Relaxed surfaces of Ta3C2Ga2 (P-3m1)

Miller indices refer to the conventional cell with roughly a = 3.1 Å, c = 11.9 Å. A slab's termination, or an adsorbate's site, needn't be the most stable one. Unless it was free, the lattice is the bulk crystal's, which may come from another functional.

A (0001) slab (4 C, 4 Ga and 6 Ta atoms), relaxed in r2SCAN:
14
Lattice="3.1015 0 0 0 5.3719 0 0 0 24.3415" pbc="T T F"
Ga 1.345 0.501 7.298
Ga 1.348 2.982 7.341
Ta 2.896 1.75 9.553
Ta 1.346 4.453 9.598
C 1.345 0.876 10.834
C 2.896 3.557 10.822
Ta 1.346 2.657 12.132
Ta 2.896 5.349 12.148
C 2.896 1.757 13.445
C 1.346 4.449 13.457
Ta 1.345 0.883 14.727
Ta 2.896 3.553 14.681
Ga 2.898 5.024 16.938
Ga 2.896 2.132 16.982

A (01-12) slab (10 C, 10 Ga and 15 Ta atoms), relaxed in r2SCAN:
35
Lattice="3.1015 0 0 0 13.0454 0 0 0 25.8507" pbc="T T F"
Ta 1.551 8.969 7.61
C 0 10.407 7.62
Ga 0 6.658 7.757
Ta 1.551 11.901 8.134
C 0 0.478 8.201
Ga 0 4.219 8.397
Ta 1.551 1.85 8.64
Ta 0 9.944 9.881
Ga 1.551 7.625 10.094
C 1.551 11.48 10.177
Ta 0 0.004 10.521
C 1.551 1.551 10.736
Ga 1.551 5.336 10.909
Ta 0 3.049 11.066
Ta 1.551 11.082 12.289
Ga 0 8.731 12.395
C 0 12.565 12.668
Ta 1.551 1.106 12.925
C 0 2.693 13.183
Ga 0 6.526 13.456
Ta 1.551 4.175 13.562
Ta 0 12.209 14.784
Ga 1.551 9.921 14.942
C 1.551 0.661 15.115
Ta 0 2.208 15.329
C 1.551 3.777 15.673
Ga 1.551 7.633 15.757
Ta 0 5.313 15.97
Ta 1.551 0.362 17.211
Ga 0 11.038 17.454
C 0 1.734 17.65
Ta 1.551 3.357 17.716
Ga 0 8.599 18.094
C 0 4.851 18.23
Ta 1.551 6.288 18.241

A (01-13) slab (10 C, 10 Ga and 15 Ta atoms), relaxed in r2SCAN:
35
Lattice="3.1015 0 0 -1.5507 14.3615 0 0 0 24.6441" pbc="T T F"
Ga 0 3.758 7.54
C 1.551 11.258 7.727
C 0 0.048 7.791
Ta 1.551 1.48 7.98
Ta 0 9.848 7.969
Ta 0 12.814 8.001
Ga 1.551 7.599 8.402
Ga 1.551 5.327 9.416
Ta 1.551 11.212 10.038
C 1.551 1.549 10.085
C 0 12.757 10.104
Ta 0 3.091 10.191
Ta 1.551 14.339 10.162
Ga 0 8.938 10.587
Ga 0 6.949 11.965
Ta 1.551 1.507 12.322
C 0 3.113 12.308
Ta 0 12.719 12.267
C 1.551 14.262 12.336
Ta 1.551 4.657 12.377
Ga 1.551 10.427 12.679
Ga 1.551 8.438 14.057
Ta 0 3.037 14.482
C 1.551 4.619 14.54
Ta 1.551 14.285 14.453
C 1.551 1.465 14.559
Ta 0 6.163 14.606
Ga 0 12.048 15.228
Ga 0 9.776 16.242
Ta 1.551 4.561 16.643
Ta 1.55 1.534 16.664
Ta 1.551 7.528 16.675
C 0 2.966 16.853
C 0 6.117 16.917
Ga 1.551 13.618 17.104
